Relaxed point defects in Ca2AuAs2 (P-6m2)

Each is one defect in a periodic cell, named by the atoms that it adds and removes. Nearby atoms may have rearranged, and its site needn't be the most stable one. Unless it was free, the lattice is the bulk crystal's, which may come from another functional.

One Ca vacancy (As20Au10Ca19), relaxed in r2SCAN:
49
Lattice="8.5485 -7.4032 0 2.1371 -11.1049 -7.9686 -2.1371 11.1049 -7.9686" pbc="T T T"
Au -0.072 1.571 -14.128
Ca 2.11 -3.785 -13.856
Ca 6.427 -3.668 -13.733
As 4.263 -4.834 -11.938
As 4.073 -2.343 -11.918
As 6.329 -1.289 -11.935
As -0.058 2.347 -11.801
Ca 2.205 3.756 -10.198
Ca 6.429 -11.286 -10.064
Ca 6.383 -3.725 -10.073
Ca 4.445 0.167 -10.056
Ca 2.12 -3.879 -10.006
Ca 4.015 -7.436 -9.877
Ca 8.5 -7.232 -9.931
As 8.465 -9.827 -8.114
As 2.19 1.26 -8.086
As 4.589 5.068 -8.074
As 6.384 -13.545 -8
Au 6.232 -8.682 -7.965
As 6.39 -6.161 -7.956
Au 2.111 -1.238 -8.031
Au 6.443 -1.242 -8.045
As 0.092 4.969 -8.029
Au 8.592 -12.333 -7.874
Au 4.273 -12.233 -7.897
As 3.95 -9.787 -7.942
As 2.079 -6.367 -7.901
Au 4.177 -4.987 -7.892
As 4.283 -2.482 -7.903
As 6.425 1.258 -7.893
Au 0.002 2.482 -7.876
Au 4.292 2.6 -7.936
Au 2.326 6.151 -7.93
Ca 2.162 3.78 -5.988
Ca 6.429 -11.005 -5.879
Ca 4.351 -0.085 -5.9
Ca 8.455 -7.412 -5.792
Ca 2.19 -3.725 -5.847
Ca 6.316 -3.578 -5.761
Ca 4.249 -7.356 -5.661
As 0.189 2.539 -4.057
As 6.393 -8.683 -4
As 4.238 -4.82 -3.963
As 2.146 -1.07 -4.034
As 6.452 -1.022 -3.977
As 2.404 1.405 -4.005
Ca 8.521 -7.363 -2.201
Ca 6.378 -3.601 -2.197
Ca 2.227 -3.686 -2.091
